Relaxed structures from a DFT study of Mg on Co's site at the basal ⟨a⟩ edge dislocation in Co (P63/mmc)

They can include metastable forms and reference structures, such as a clean host or a free molecule. Learned potentials proposed many of the starting structures, and made any amorphous part.

The defect in the dipole's cell (Co743Mg, net moment 1232.4 μB), relaxed in RPBE with the first 504 atoms held:
744
Lattice="39.1538 0 0 0.0682 24.4975 2.1788 0 0 8.7151" pbc="T T T"
Co 9.427 5.296 0.511
Co 12.111 5.293 0.528
Co 4.012 5.225 0.642
Co 6.728 5.303 0.561
Co 14.832 5.261 0.603
Co 19.924 0.987 0.742
Co 1.569 1.085 0.725
Co 17.309 1.12 0.718
Co 4.181 1.202 0.7
Co 14.694 1.227 0.691
Co 6.795 1.272 0.68
Co 9.428 1.291 0.673
Co 12.07 1.279 0.676
Co 25.227 4.828 0.71
Co 27.77 4.785 0.712
Co 30.311 4.782 0.713
Co 32.853 4.818 0.712
Co 22.678 4.904 0.705
Co 35.397 4.888 0.71
Co 20.113 5.01 0.694
Co 37.952 4.985 0.704
Co 1.378 5.101 0.686
Co 17.511 5.135 0.667
Co 27.724 0.73 0.791
Co 25.126 0.775 0.777
Co 22.529 0.862 0.76
Co 5.88 9.446 0.857
Co 10.704 9.447 0.927
Co 8.297 9.457 0.914
Co 13.114 9.45 0.887
Co 8.098 3.301 1.234
Co 10.758 3.294 1.22
Co 2.815 3.167 1.345
Co 16.056 3.208 1.316
Co 5.452 3.277 1.287
Co 13.414 3.287 1.257
Co 29.032 2.748 1.447
Co 23.881 2.838 1.432
Co 26.457 2.773 1.443
Co 31.605 2.765 1.446
Co 34.178 2.823 1.438
Co 21.295 2.939 1.408
Co 36.756 2.914 1.421
Co 0.197 3.033 1.391
Co 18.688 3.068 1.37
Co 26.546 6.84 1.409
Co 29.05 6.818 1.407
Co 31.555 6.834 1.409
Co 24.046 6.899 1.417
Co 34.058 6.886 1.416
Co 21.556 6.989 1.432
Co 36.555 6.968 1.428
Co 39.034 7.077 1.449
Co 24.162 10.996 1.392
Co 21.711 11.099 1.433
Co 21.816 15.221 1.413
Co 19.091 7.109 1.463
Co 2.326 7.209 1.496
Co 16.668 7.256 1.538
Co 19.27 11.233 1.478
Co 16.831 11.371 1.524
Co 19.377 15.364 1.459
Co 16.923 15.485 1.489
Co 7.018 15.61 1.521
Co 9.498 15.634 1.53
Co 11.977 15.621 1.527
Co 14.454 15.571 1.511
Co 4.726 7.351 1.606
Co 4.603 11.448 1.552
Co 7.053 11.51 1.598
Co 9.497 11.519 1.625
Co 11.937 11.513 1.614
Co 14.385 11.471 1.573
Co 7.105 7.394 1.748
Co 14.284 7.38 1.679
Co 9.499 7.357 1.81
Co 11.901 7.366 1.789
Co 8.084 5.301 2.708
Co 10.768 5.293 2.689
Co 13.466 5.29 2.739
Co 2.685 5.163 2.847
Co 16.184 5.202 2.819
Co 5.364 5.279 2.782
Co 24.104 8.946 2.848
Co 26.58 8.887 2.831
Co 24.179 13.047 2.793
Co 21.736 13.16 2.842
Co 21.909 17.282 2.842
Co 23.828 0.813 2.948
Co 21.228 0.921 2.93
Co 0.264 1.021 2.915
Co 2.875 1.147 2.892
Co 18.617 1.054 2.909
Co 5.487 1.244 2.867
Co 16.001 1.18 2.883
Co 8.109 1.286 2.854
Co 10.75 1.288 2.852
Co 13.384 1.26 2.861
Co 26.499 4.802 2.89
Co 29.041 4.779 2.891
Co 31.582 4.795 2.891
Co 34.124 4.849 2.89
Co 23.953 4.862 2.887
Co 36.673 4.933 2.886
Co 0.084 5.042 2.875
Co 21.398 4.954 2.88
Co 18.818 5.07 2.862
Co 21.639 9.041 2.872
Co 19.189 9.169 2.905
Co 2.234 9.27 2.934
Co 19.297 13.301 2.887
Co 16.854 13.429 2.932
Co 19.474 17.422 2.902
Co 17 17.535 2.927
Co 14.507 17.618 2.94
Co 6.996 17.656 2.944
Co 9.501 17.681 2.947
Co 12.005 17.668 2.946
Co 17.234 21.588 2.938
Co 4.356 21.657 2.92
Co 6.929 21.723 2.91
Co 12.077 21.736 2.91
Co 14.652 21.68 2.919
Co 9.502 21.751 2.907
Co 26.424 0.747 2.964
Co 16.754 9.315 2.956
Co 4.665 9.403 2.997
Co 14.325 9.43 3.032
Co 4.591 13.5 2.958
Co 14.402 13.522 2.971
Co 7.047 13.562 2.987
Co 9.499 13.581 2.998
Co 11.949 13.57 2.994
Co 22.46 21.324 3.022
Co 19.834 21.465 2.972
Co 9.501 9.449 3.107
Co 7.091 9.462 3.068
Co 11.908 9.45 3.091
Co 6.774 3.299 3.437
Co 9.428 3.297 3.399
Co 12.088 3.293 3.412
Co 1.503 3.099 3.549
Co 17.375 3.14 3.523
Co 4.133 3.23 3.496
Co 14.736 3.26 3.465
Co 25.169 2.801 3.617
Co 27.744 2.755 3.625
Co 30.319 2.752 3.626
Co 32.892 2.789 3.622
Co 22.59 2.884 3.6
Co 35.466 2.864 3.609
Co 19.995 3.001 3.57
Co 38.051 2.971 3.586
Co 27.798 6.824 3.586
Co 30.302 6.821 3.586
Co 22.799 6.94 3.602
Co 25.295 6.865 3.591
Co 32.807 6.855 3.591
Co 35.308 6.923 3.6
Co 20.319 7.046 3.622
Co 37.798 7.02 3.615
Co 1.109 7.141 3.646
Co 22.936 11.042 3.591
Co 25.389 10.961 3.555
Co 20.49 11.164 3.634
Co 23.031 15.149 3.56
Co 20.598 15.294 3.617
Co 15.861 19.616 3.647
Co 5.689 19.667 3.643
Co 8.231 19.712 3.642
Co 10.772 19.718 3.642
Co 13.314 19.685 3.644
Co 21.213 23.411 3.63
Co 18.601 23.545 3.607
Co 3.012 23.633 3.595
Co 5.606 23.722 3.579
Co 13.402 23.739 3.573
Co 15.998 23.662 3.589
Co 8.2 23.768 3.565
Co 10.802 23.773 3.561
Co 17.873 7.18 3.671
Co 3.531 7.281 3.721
Co 18.051 11.304 3.68
Co 3.38 11.396 3.708
Co 15.61 11.429 3.727
Co 18.152 15.428 3.654
Co 15.69 15.533 3.68
Co 5.779 15.585 3.692
Co 8.258 15.627 3.706
Co 10.738 15.632 3.709
Co 13.216 15.601 3.699
Co 23.664 19.266 3.73
Co 21.01 19.397 3.677
Co 18.421 19.517 3.656
Co 23.829 23.294 3.657
Co 15.473 7.331 3.782
Co 5.828 11.487 3.755
Co 8.277 11.519 3.794
Co 10.717 11.517 3.803
Co 13.16 11.499 3.775
Co 5.916 7.396 3.861
Co 13.095 7.382 3.925
Co 8.299 7.373 3.97
Co 10.701 7.354 3.988
Co 6.728 5.302 4.919
Co 9.427 5.296 4.868
Co 12.111 5.294 4.886
Co 14.694 1.227 5.049
Co 6.795 1.272 5.037
Co 9.428 1.291 5.031
Co 12.07 1.279 5.034
Co 1.378 5.101 5.043
Co 17.511 5.135 5.024
Co 4.011 5.226 4.999
Co 14.831 5.261 4.96
Co 25.342 8.911 5.017
Co 27.82 8.871 5.004
Co 22.87 8.989 5.038
Co 22.956 13.097 4.997
Co 20.517 13.23 5.044
Co 23.109 17.205 4.966
Co 27.724 0.73 5.149
Co 25.126 0.775 5.135
Co 22.529 0.862 5.118
Co 19.924 0.987 5.099
Co 1.569 1.085 5.083
Co 17.309 1.12 5.075
Co 4.181 1.202 5.058
Co 25.227 4.828 5.067
Co 27.77 4.785 5.07
Co 30.311 4.782 5.07
Co 32.853 4.818 5.07
Co 22.678 4.904 5.063
Co 35.397 4.888 5.068
Co 20.113 5.01 5.052
Co 37.952 4.985 5.061
Co 20.412 9.102 5.065
Co 1.014 9.201 5.09
Co 17.97 9.241 5.106
Co 3.45 9.34 5.14
Co 18.077 13.368 5.088
Co 15.628 13.481 5.131
Co 20.697 17.355 5.057
Co 18.241 17.482 5.096
Co 5.744 17.63 5.119
Co 13.257 17.647 5.123
Co 15.755 17.58 5.113
Co 8.248 17.673 5.125
Co 10.753 17.679 5.126
Co 18.531 21.53 5.132
Co 15.941 21.639 5.106
Co 5.642 21.695 5.093
Co 8.215 21.742 5.087
Co 10.789 21.749 5.087
Co 13.364 21.713 5.092
Co 5.88 9.446 5.214
Co 15.539 9.382 5.171
Co 13.114 9.45 5.245
Co 5.819 13.536 5.153
Co 8.274 13.576 5.174
Co 10.724 13.579 5.176
Co 13.175 13.552 5.164
Co 23.78 21.263 5.231
Co 21.144 21.395 5.174
Co 10.704 9.447 5.285
Co 8.297 9.457 5.272
Co 5.452 3.278 5.645
Co 8.099 3.301 5.591
Co 10.759 3.294 5.577
Co 13.414 3.287 5.615
Co 0.197 3.033 5.748
Co 18.688 3.068 5.727
Co 2.815 3.167 5.703
Co 16.056 3.208 5.674
Co 24.162 10.996 5.749
Co 6.902 23.75 5.75
Co 9.5 23.775 5.739
Co 12.103 23.761 5.744
Co 29.031 2.748 5.805
Co 23.881 2.838 5.789
Co 26.457 2.773 5.801
Co 31.605 2.765 5.803
Co 34.178 2.823 5.795
Co 21.295 2.939 5.766
Co 36.756 2.914 5.778
Co 26.546 6.84 5.767
Co 29.05 6.818 5.765
Co 31.555 6.834 5.767
Co 24.046 6.899 5.774
Co 34.058 6.886 5.774
Co 21.556 6.989 5.789
Co 36.555 6.968 5.786
Co 19.091 7.109 5.82
Co 39.034 7.077 5.806
Co 21.711 11.099 5.791
Co 19.27 11.233 5.835
Co 21.816 15.221 5.771
Co 19.377 15.364 5.816
Co 16.923 15.485 5.847
Co 19.71 19.459 5.843
Co 17.138 19.57 5.829
Co 6.96 19.694 5.821
Co 9.501 19.72 5.82
Co 12.043 19.706 5.822
Co 14.587 19.655 5.824
Co 22.522 23.348 5.822
Co 25.137 23.254 5.847
Co 19.906 23.478 5.797
Co 17.298 23.608 5.777
Co 4.309 23.683 5.766
Co 14.7 23.706 5.76
Co 2.326 7.209 5.854
Co 16.668 7.256 5.895
Co 4.603 11.448 5.91
Co 16.831 11.371 5.882
Co 14.385 11.471 5.93
Co 7.018 15.61 5.879
Co 9.498 15.634 5.888
Co 11.977 15.621 5.884
Co 14.454 15.571 5.869
Co 22.325 19.331 5.877
Co 4.726 7.352 5.964
Co 14.284 7.38 6.036
Co 7.053 11.51 5.956
Co 9.497 11.519 5.982
Co 11.937 11.513 5.972
Co 7.105 7.393 6.106
Co 11.901 7.366 6.147
Co 9.498 7.357 6.167
Co 10.768 5.293 7.047
Co 5.364 5.28 7.14
Co 8.084 5.301 7.065
Co 13.467 5.29 7.097
Co 2.875 1.147 7.249
Co 5.487 1.244 7.225
Co 16.001 1.18 7.24
Co 8.109 1.286 7.211
Co 10.75 1.288 7.21
Co 13.385 1.26 7.218
Co 26.499 4.802 7.247
Co 29.041 4.779 7.249
Co 31.582 4.795 7.249
Co 34.124 4.849 7.248
Co 23.953 4.862 7.244
Co 36.673 4.933 7.244
Co 0.084 5.042 7.233
Co 21.398 4.954 7.237
Co 18.818 5.07 7.22
Co 2.685 5.163 7.205
Co 16.184 5.202 7.176
Co 24.104 8.946 7.205
Co 26.58 8.887 7.188
Co 21.639 9.041 7.229
Co 24.179 13.047 7.151
Co 21.736 13.16 7.199
Co 19.297 13.3 7.245
Co 21.909 17.282 7.2
Co 26.424 0.747 7.322
Co 23.828 0.813 7.305
Co 21.228 0.921 7.288
Co 0.264 1.021 7.273
Co 18.617 1.054 7.266
Co 19.189 9.169 7.262
Co 2.234 9.27 7.291
Co 16.754 9.314 7.314
Co 16.854 13.429 7.289
Co 4.591 13.5 7.315
Co 14.402 13.522 7.328
Co 7.047 13.562 7.345
Co 19.474 17.422 7.259
Co 17.001 17.535 7.285
Co 14.507 17.618 7.297
Co 6.996 17.656 7.302
Co 9.501 17.681 7.305
Co 12.005 17.668 7.304
Co 19.834 21.465 7.33
Co 17.234 21.588 7.296
Co 4.356 21.658 7.278
Co 6.929 21.723 7.268
Co 12.077 21.736 7.267
Co 14.652 21.68 7.276
Co 9.502 21.751 7.265
Co 4.665 9.403 7.354
Co 14.325 9.43 7.389
Co 7.091 9.461 7.426
Co 11.908 9.45 7.449
Co 9.499 13.581 7.356
Co 11.949 13.57 7.351
Co 22.461 21.324 7.38
Co 9.501 9.449 7.464
Co 6.773 3.299 7.794
Co 9.428 3.296 7.756
Co 12.088 3.293 7.769
Co 14.736 3.26 7.823
Co 19.995 3.001 7.927
Co 38.051 2.971 7.944
Co 1.503 3.099 7.906
Co 17.375 3.14 7.881
Co 4.133 3.23 7.853
Co 27.798 6.824 7.944
Co 30.302 6.821 7.944
Co 25.295 6.865 7.948
Co 32.807 6.855 7.948
Co 22.936 11.042 7.948
Co 25.389 10.961 7.912
Co 23.031 15.149 7.917
Co 5.605 23.722 7.937
Co 13.402 23.739 7.93
Co 15.998 23.662 7.947
Co 8.2 23.768 7.922
Co 10.802 23.773 7.919
Co 25.169 2.801 7.975
Co 27.744 2.755 7.982
Co 30.319 2.752 7.983
Co 32.892 2.789 7.979
Co 22.59 2.884 7.958
Co 35.466 2.864 7.967
Co 22.799 6.94 7.959
Co 35.308 6.923 7.958
Co 20.319 7.046 7.98
Co 37.798 7.02 7.973
Co 1.109 7.141 8.003
Co 17.873 7.18 8.028
Co 20.49 11.164 7.992
Co 18.051 11.304 8.037
Co 20.598 15.294 7.975
Co 18.152 15.428 8.011
Co 15.69 15.532 8.037
Co 5.779 15.585 8.049
Co 21.01 19.397 8.035
Co 18.421 19.517 8.013
Co 15.861 19.616 8.005
Co 5.689 19.667 8
Co 8.231 19.712 7.999
Co 10.772 19.718 8
Co 13.314 19.685 8.001
Co 23.829 23.294 8.014
Co 21.214 23.411 7.987
Co 18.601 23.545 7.965
Co 3.012 23.633 7.953
Co 3.531 7.281 8.078
Co 15.473 7.33 8.139
Co 3.38 11.396 8.066
Co 15.61 11.429 8.085
Co 5.828 11.487 8.112
Co 13.16 11.5 8.132
Co 8.258 15.627 8.063
Co 10.738 15.632 8.067
Co 13.216 15.601 8.056
Co 23.664 19.265 8.088
Co 5.916 7.397 8.218
Co 8.276 11.519 8.152
Co 10.717 11.517 8.16
Co 8.298 7.372 8.327
Co 10.701 7.354 8.346
Co 13.095 7.382 8.282
Co 23.109 17.205 9.323
Co 25.342 8.911 9.374
Co 27.82 8.871 9.362
Co 22.87 8.989 9.395
Co 20.412 9.102 9.423
Co 1.014 9.201 9.448
Co 22.956 13.097 9.354
Co 20.517 13.23 9.401
Co 18.077 13.368 9.446
Co 20.697 17.355 9.415
Co 5.642 21.695 9.45
Co 8.215 21.742 9.444
Co 10.789 21.749 9.444
Co 13.364 21.713 9.449
Co 17.97 9.241 9.464
Co 3.45 9.34 9.498
Co 15.539 9.382 9.529
Co 5.819 13.536 9.511
Co 15.628 13.481 9.489
Co 8.274 13.576 9.531
Co 10.724 13.579 9.534
Co 13.175 13.551 9.521
Co 18.241 17.482 9.453
Co 5.744 17.63 9.477
Co 13.257 17.647 9.48
Co 15.755 17.58 9.471
Co 8.248 17.673 9.482
Co 10.753 17.679 9.484
Co 21.144 21.395 9.532
Co 18.531 21.53 9.49
Co 15.941 21.639 9.463
Co 23.78 21.263 9.588
Co 17.298 23.608 10.134
Co 4.309 23.683 10.124
Co 6.902 23.75 10.108
Co 14.7 23.706 10.117
Co 9.5 23.776 10.097
Co 12.103 23.761 10.102
Co 22.325 19.33 10.234
Co 19.71 19.459 10.2
Co 17.138 19.57 10.187
Co 6.96 19.694 10.178
Co 9.501 19.72 10.178
Co 12.043 19.706 10.179
Co 14.587 19.655 10.181
Co 22.522 23.348 10.18
Co 25.137 23.254 10.204
Co 19.906 23.478 10.154
Co 38.117 0.957 0.746
Co 30.323 0.732 0.793
Co 32.922 0.766 0.781
Co 35.517 0.844 0.764
Co 24.247 15.088 1.341
Co 26.616 10.937 1.364
Co 29.066 10.92 1.354
Co 31.517 10.922 1.36
Co 33.972 10.972 1.381
Co 36.427 11.061 1.424
Co 36.323 15.201 1.411
Co 38.873 11.197 1.465
Co 2.16 11.331 1.507
Co 38.775 15.324 1.452
Co 2.076 15.453 1.483
Co 4.543 15.549 1.504
Co 29.056 17.148 2.533
Co 26.664 17.124 2.583
Co 31.396 17.113 2.57
Co 26.628 12.99 2.747
Co 29.069 12.979 2.727
Co 31.509 12.982 2.739
Co 24.294 17.136 2.714
Mg 33.866 17.182 2.675
Co 29.058 8.865 2.823
Co 31.538 8.879 2.828
Co 34.017 8.928 2.844
Co 33.968 13.009 2.782
Co 36.417 13.123 2.829
Co 36.335 17.24 2.833
Co 36.816 0.898 2.935
Co 36.49 9.014 2.866
Co 38.946 9.132 2.893
Co 38.855 13.26 2.876
Co 2.142 13.394 2.917
Co 38.708 17.386 2.9
Co 2.015 17.506 2.923
Co 4.497 17.596 2.936
Co 1.773 21.558 2.944
Co 29.023 0.725 2.972
Co 31.623 0.743 2.967
Co 34.219 0.798 2.953
Co 35.709 21.318 3.023
Co 38.327 21.434 2.981
Co 25.099 21.222 3.079
Co 27.746 21.205 3.123
Co 30.413 21.198 3.127
Co 33.052 21.236 3.092
Co 27.871 15.048 3.43
Co 30.278 15.045 3.427
Co 27.841 10.923 3.536
Co 30.29 10.919 3.534
Co 32.743 10.944 3.548
Co 32.691 14.993 3.481
Co 25.459 15.053 3.483
Co 35.203 11.011 3.582
Co 37.653 11.128 3.624
Co 35.138 15.069 3.562
Co 37.568 15.25 3.613
Co 0.854 15.391 3.648
Co 3.144 19.591 3.649
Co 36.958 23.39 3.64
Co 0.411 23.512 3.615
Co 0.941 11.262 3.665
Co 3.31 15.505 3.674
Co 37.14 19.372 3.69
Co 0.583 19.488 3.659
Co 26.446 23.228 3.676
Co 29.082 23.208 3.68
Co 31.714 23.231 3.677
Co 34.343 23.284 3.66
Co 26.385 19.205 3.809
Co 29.077 19.207 3.837
Co 31.792 19.175 3.798
Co 34.496 19.345 3.783
Co 27.87 17.139 4.728
Co 30.271 17.136 4.726
Co 25.486 17.111 4.818
Co 25.404 13.011 4.948
Co 27.85 12.982 4.911
Co 30.29 12.977 4.908
Co 32.737 12.993 4.944
Co 32.65 17.083 4.86
Co 30.298 8.868 5.003
Co 32.778 8.899 5.015
Co 35.255 8.966 5.034
Co 35.192 13.065 4.989
Co 37.634 13.189 5.034
Co 35.086 17.202 4.967
Co 30.323 0.729 5.148
Co 32.922 0.766 5.138
Co 35.517 0.843 5.124
Co 38.115 0.956 5.105
Co 37.72 9.07 5.057
Co 0.92 13.329 5.077
Co 3.366 13.451 5.117
Co 37.49 17.32 5.052
Co 0.775 17.45 5.093
Co 3.252 17.555 5.11
Co 0.475 21.498 5.14
Co 3.066 21.612 5.11
Co 37.016 21.37 5.183
Co 26.42 21.208 5.284
Co 29.074 21.206 5.305
Co 31.736 21.196 5.284
Co 34.383 21.267 5.257
Co 26.667 15.046 5.631
Co 31.481 15.032 5.629
Co 29.074 15.05 5.601
Co 26.615 10.937 5.722
Co 29.065 10.918 5.713
Co 31.515 10.927 5.718
Co 33.973 10.971 5.741
Co 24.246 15.088 5.699
Co 33.915 15.064 5.678
Co 36.429 11.065 5.78
Co 38.875 11.195 5.824
Co 36.348 15.188 5.758
Co 38.783 15.326 5.812
Co 2.079 15.453 5.841
Co 1.866 19.541 5.832
Co 4.417 19.633 5.824
Co 33.025 23.247 5.846
Co 35.652 23.332 5.83
Co 38.263 23.447 5.807
Co 1.713 23.574 5.784
Co 2.161 11.331 5.865
Co 4.543 15.549 5.862
Co 25.023 19.218 5.949
Co 35.838 19.314 5.903
Co 38.447 19.43 5.851
Co 27.762 23.215 5.858
Co 30.402 23.212 5.856
Co 27.731 19.206 6.009
Co 30.408 19.207 6.001
Co 33.129 19.203 5.952
Co 26.677 17.123 6.938
Co 29.076 17.145 6.896
Co 31.479 17.13 6.93
Co 33.873 17.1 7.04
Co 26.629 12.99 7.105
Co 29.071 12.981 7.085
Co 31.513 12.979 7.101
Co 33.962 13.022 7.14
Co 24.299 17.137 7.071
Co 29.058 8.865 7.181
Co 31.537 8.878 7.186
Co 34.017 8.928 7.202
Co 36.489 9.015 7.224
Co 36.414 13.123 7.186
Co 38.852 13.262 7.235
Co 36.273 17.243 7.171
Co 29.022 0.729 7.329
Co 31.622 0.743 7.323
Co 34.219 0.799 7.308
Co 36.816 0.897 7.292
Co 38.946 9.133 7.251
Co 2.141 13.395 7.276
Co 38.696 17.387 7.252
Co 2.008 17.506 7.282
Co 4.497 17.596 7.294
Co 38.323 21.43 7.34
Co 1.772 21.557 7.302
Co 25.098 21.223 7.436
Co 33.052 21.216 7.445
Co 35.699 21.302 7.395
Co 27.744 21.208 7.479
Co 30.394 21.213 7.475
Co 30.283 15.046 7.788
Co 25.46 15.054 7.84
Co 27.874 15.05 7.788
Co 32.695 15.05 7.821
Co 27.841 10.924 7.894
Co 30.29 10.92 7.893
Co 32.744 10.944 7.904
Co 35.2 11.015 7.936
Co 35.126 15.106 7.889
Co 37.652 11.13 7.982
Co 0.941 11.264 8.022
Co 37.557 15.254 7.97
Co 0.85 15.394 8.006
Co 3.308 15.505 8.031
Co 0.581 19.485 8.019
Co 3.143 19.591 8.006
Co 26.445 23.229 8.033
Co 29.079 23.214 8.04
Co 31.717 23.228 8.031
Co 34.336 23.279 8.014
Co 36.955 23.381 7.997
Co 0.41 23.51 7.974
Co 31.717 19.223 8.147
Co 34.458 19.244 8.096
Co 37.136 19.364 8.05
Co 26.381 19.204 8.164
Co 29.058 19.209 8.196
Co 27.869 17.139 9.084
Co 30.268 17.139 9.075
Co 32.659 17.151 9.105
Co 25.486 17.111 9.174
Co 35.091 17.169 9.225
Co 25.405 13.011 9.305
Co 27.851 12.984 9.269
Co 30.292 12.983 9.269
Co 32.734 12.994 9.294
Co 35.195 13.061 9.34
Co 30.297 8.867 9.36
Co 32.777 8.898 9.371
Co 35.255 8.967 9.39
Co 37.72 9.069 9.415
Co 37.63 13.196 9.392
Co 0.919 13.331 9.433
Co 37.483 17.318 9.4
Co 0.772 17.449 9.45
Co 3.365 13.452 9.474
Co 3.25 17.554 9.466
Co 37.013 21.357 9.544
Co 0.473 21.495 9.498
Co 3.065 21.611 9.467
Co 26.42 21.207 9.64
Co 31.714 21.232 9.635
Co 34.386 21.259 9.593
Co 29.072 21.209 9.666
Co 26.672 15.047 9.988
Co 33.907 15.008 10.017
Co 29.084 15.051 9.959
Co 31.505 15.062 9.979
Co 1.711 23.573 10.141
Co 38.44 19.426 10.21
Co 1.865 19.54 10.189
Co 4.417 19.633 10.181
Co 27.759 23.216 10.216
Co 30.395 23.223 10.221
Co 33.032 23.249 10.205
Co 35.649 23.333 10.183
Co 38.258 23.444 10.162
Co 25.023 19.217 10.308
Co 33.048 19.312 10.271
Co 35.794 19.277 10.257
Co 27.728 19.207 10.368
Co 30.407 19.209 10.362
